Relaxed structures: R-3m Sb(0001) on Fm-3m HgF2(111)

3 cells of Sb(0001) on 4 of HgF2(111), with [1-100] along [10-1]; the film is strained by +4.5% and +4.5% in the plane and −6.2% along its normal. The learned potential PET-MAD placed the film on the substrate, for up to three pairs of terminations. DFT then relaxed up to 6 Å on each side of the interface, with the rest of the substrate held and the rest of the film rigid, and the same atoms of each slab alone.

The interface (F56Hg28Sb24), relaxed in r2SCAN+rVV10:
108
Lattice="7.8347 0 0 -3.9174 6.7851 0 0 0 48" pbc="T T F"
F -0.002 2.269 6.531
F 3.915 2.269 6.531
F -1.961 5.662 6.531
F 1.956 5.662 6.531
Hg -0.002 0.006 7.289
Hg 3.915 0.006 7.289
Hg -1.961 3.399 7.289
Hg 1.956 3.399 7.289
F 1.956 1.136 8.09
F 5.873 1.136 8.09
F -0.003 4.528 8.09
F 3.915 4.528 8.09
F 3.914 0 9.729
F 7.831 0 9.729
F 1.955 3.393 9.729
F 5.872 3.393 9.729
Hg 1.958 1.13 10.499
Hg 5.876 1.13 10.499
Hg 0 4.522 10.499
Hg 3.917 4.522 10.499
F 0 2.262 11.303
F 3.917 2.262 11.303
F -1.959 5.654 11.303
F 1.959 5.654 11.303
F 1.959 1.131 12.902
F 5.876 1.131 12.902
F 0 4.523 12.902
F 3.917 4.523 12.902
Hg 0 2.262 13.701
Hg 3.917 2.262 13.701
Hg -1.959 5.654 13.701
Hg 1.959 5.654 13.701
F 0 0 14.501
F 3.917 0 14.501
F -1.959 3.393 14.501
F 1.959 3.393 14.501
F 0 2.262 16.1
F 3.917 2.262 16.1
F -1.959 5.654 16.1
F 1.959 5.654 16.1
Hg 0 0 16.9
Hg 3.917 0 16.9
Hg -1.959 3.393 16.9
Hg 1.959 3.393 16.9
F 1.959 1.131 17.7
F 5.876 1.131 17.7
F 0 4.523 17.7
F 3.917 4.523 17.7
F 0 0 19.299
F 3.917 0 19.299
F -1.959 3.393 19.299
F 1.959 3.393 19.299
Hg 1.959 1.131 20.099
Hg 5.876 1.131 20.099
Hg 0 4.523 20.099
Hg 3.917 4.523 20.099
F 0 2.262 20.898
F 3.917 2.262 20.898
F -1.959 5.654 20.898
F 1.959 5.654 20.898
F 1.976 1.137 22.523
F 3.908 4.498 22.515
F 5.832 1.088 22.588
F 0.005 4.587 22.58
Hg 0.026 2.27 23.194
Hg 3.866 2.286 23.297
Hg 1.957 5.647 23.301
Hg -1.931 5.661 23.271
F 5.835 3.38 24.038
F -3.854 6.722 24.06
F 1.984 3.442 24.235
F 3.818 0.143 24.384
F 0.066 2.201 25.514
F 1.985 5.699 25.766
F -1.95 5.541 25.88
F 3.797 2.53 26.104
Hg 0.061 0.007 26.338
Hg -1.864 3.248 26.277
Hg 3.939 0.103 26.659
Hg 1.755 3.528 26.672
F 6.528 1.409 27.59
F 3.391 5.248 28.14
F -2.383 6.782 28.325
F -2.12 4.052 28.412
Sb 4.649 0.758 29.252
Sb 0.817 3.112 29.29
Sb -3.088 5.368 29.639
Sb 7.19 0.905 30.746
Sb 3.302 2.961 30.743
Sb -0.333 5.353 30.82
Sb 2.098 0.803 32.877
Sb 6.032 3.07 32.89
Sb 2.131 5.346 32.857
Sb 4.72 0.806 34.313
Sb 0.803 3.068 34.313
Sb 4.72 5.33 34.313
Sb 7.328 0.806 36.414
Sb 3.411 3.067 36.414
Sb -0.506 5.329 36.414
Sb 2.109 0.806 37.828
Sb 6.026 3.068 37.828
Sb 2.109 5.33 37.828
Sb 4.722 0.808 40.061
Sb 0.805 3.07 40.061
Sb 4.722 5.332 40.061
Sb 7.332 0.806 41.474
Sb 3.414 3.068 41.474
Sb -0.503 5.329 41.474

The strained slab of R-3m Sb(0001) alone (Sb24), relaxed in r2SCAN+rVV10:
24
Lattice="7.8347 0 0 -3.9174 6.7851 0 0 0 25.6" pbc="T T F"
Sb 4.722 0.821 6.66
Sb 0.804 3.084 6.659
Sb 4.721 5.345 6.659
Sb 7.334 0.822 8.106
Sb 3.416 3.083 8.106
Sb -0.502 5.345 8.106
Sb 2.111 0.818 10.326
Sb 6.028 3.079 10.326
Sb 2.111 5.341 10.326
Sb 4.723 0.817 11.747
Sb 0.805 3.079 11.747
Sb 4.723 5.34 11.747
Sb 7.331 0.816 13.847
Sb 3.414 3.078 13.847
Sb -0.504 5.34 13.847
Sb 2.111 0.817 15.261
Sb 6.029 3.079 15.261
Sb 2.111 5.341 15.261
Sb 4.725 0.819 17.494
Sb 0.808 3.08 17.494
Sb 4.725 5.342 17.494
Sb 7.334 0.817 18.908
Sb 3.417 3.078 18.908
Sb -0.501 5.34 18.908
